Relaxed structures from a DFT study of the reaction RuO4* → RuO3* + O* on Al-terminated RuAl(100) precovered with 16.7 O per nm²

They can include metastable forms and reference structures, such as a clean host or a free molecule. Learned potentials proposed many of the starting structures, and made any amorphous part.

A slab (Al48O18Ru36), relaxed in rev-vdW-DF2 with the first 48 atoms held:
102
Lattice="10.7907 0 0 -4.1503 9.9606 0 0 0 27.5" pbc="T T F"
Al 0 0 6
Al 4.15 0.83 6
Al 8.3 1.66 6
Al 1.66 2.49 6
Al 5.81 3.32 6
Al -0.83 4.15 6
Al 3.32 4.98 6
Al 7.471 5.81 6
Al 0.83 6.64 6
Al 4.98 7.471 6
Al -1.66 8.3 6
Al 2.49 9.131 6
Ru 2.075 0.415 7.496
Ru 6.225 1.245 7.496
Ru -0.415 2.075 7.496
Ru 3.735 2.905 7.496
Ru 7.886 3.735 7.496
Ru 1.245 4.565 7.496
Ru 5.395 5.395 7.496
Ru -1.245 6.225 7.496
Ru 2.905 7.056 7.496
Ru 7.055 7.886 7.496
Ru 0.415 8.716 7.496
Ru 4.565 9.546 7.496
Al 0 0 8.993
Al 4.15 0.83 8.993
Al 8.3 1.66 8.993
Al 1.66 2.49 8.993
Al 5.81 3.32 8.993
Al -0.83 4.15 8.993
Al 3.32 4.98 8.993
Al 7.471 5.81 8.993
Al 0.83 6.64 8.993
Al 4.98 7.471 8.993
Al -1.66 8.3 8.993
Al 2.49 9.131 8.993
Ru 2.075 0.415 10.489
Ru 6.225 1.245 10.489
Ru -0.415 2.075 10.489
Ru 3.735 2.905 10.489
Ru 7.886 3.735 10.489
Ru 1.245 4.565 10.489
Ru 5.395 5.395 10.489
Ru -1.245 6.225 10.489
Ru 2.905 7.056 10.489
Ru 7.055 7.886 10.489
Ru 0.415 8.716 10.489
Ru 4.565 9.546 10.489
Al 1.696 2.561 11.949
Al -0.76 4.207 11.915
Al 7.464 5.87 11.902
Al 0.842 6.597 11.929
Al 5.031 7.49 11.929
Al -1.666 8.263 11.913
Al 6.603 9.9 11.93
Al 4.165 0.841 11.973
Al 8.248 1.593 11.97
Al 5.712 3.274 11.998
Al 3.272 4.908 12.036
Al 2.514 9.221 11.971
Ru -0.376 2.079 13.298
Ru 7.902 3.809 13.272
Ru 2.952 7.118 13.346
Ru 2.019 0.346 13.351
Ru 5.43 5.425 13.419
Ru -1.22 6.207 13.403
Ru 0.445 8.654 13.406
Ru 3.624 2.814 13.546
Ru 7.044 7.874 13.492
Ru 4.61 9.486 13.508
Ru 6.148 1.307 13.598
Ru 1.197 4.628 13.597
O 9.243 3.114 14.662
O 0.736 1.153 14.82
O 1.778 7.897 14.755
Al 8.134 1.655 14.865
O 6.795 4.439 14.935
O 4.208 6.425 14.886
O -2.483 6.784 14.913
O -0.983 9.372 14.885
Al 5.408 3.28 15.245
Al 1.719 2.556 15.444
Al 3.203 5.014 15.406
Al 4.463 0.603 15.453
Al 2.691 9.268 15.481
Al 10.171 0.163 15.639
O 3.336 1.923 15.672
O 1.491 5.386 15.747
Al 5.574 7.405 15.749
O 4.492 8.884 15.844
Al -1.965 8.24 15.881
Al -0.133 6.021 16.021
Al 7.678 5.52 16.071
O 7.106 8.79 16.059
O 4.388 4.181 16.347
O 9.142 1.463 16.442
Al -0.935 3.136 16.42
O -1.532 4.808 16.631
O 1.511 9.949 16.558
O 0.714 2.98 16.775
O 6.401 6.348 16.846
O -0.759 7.427 16.811
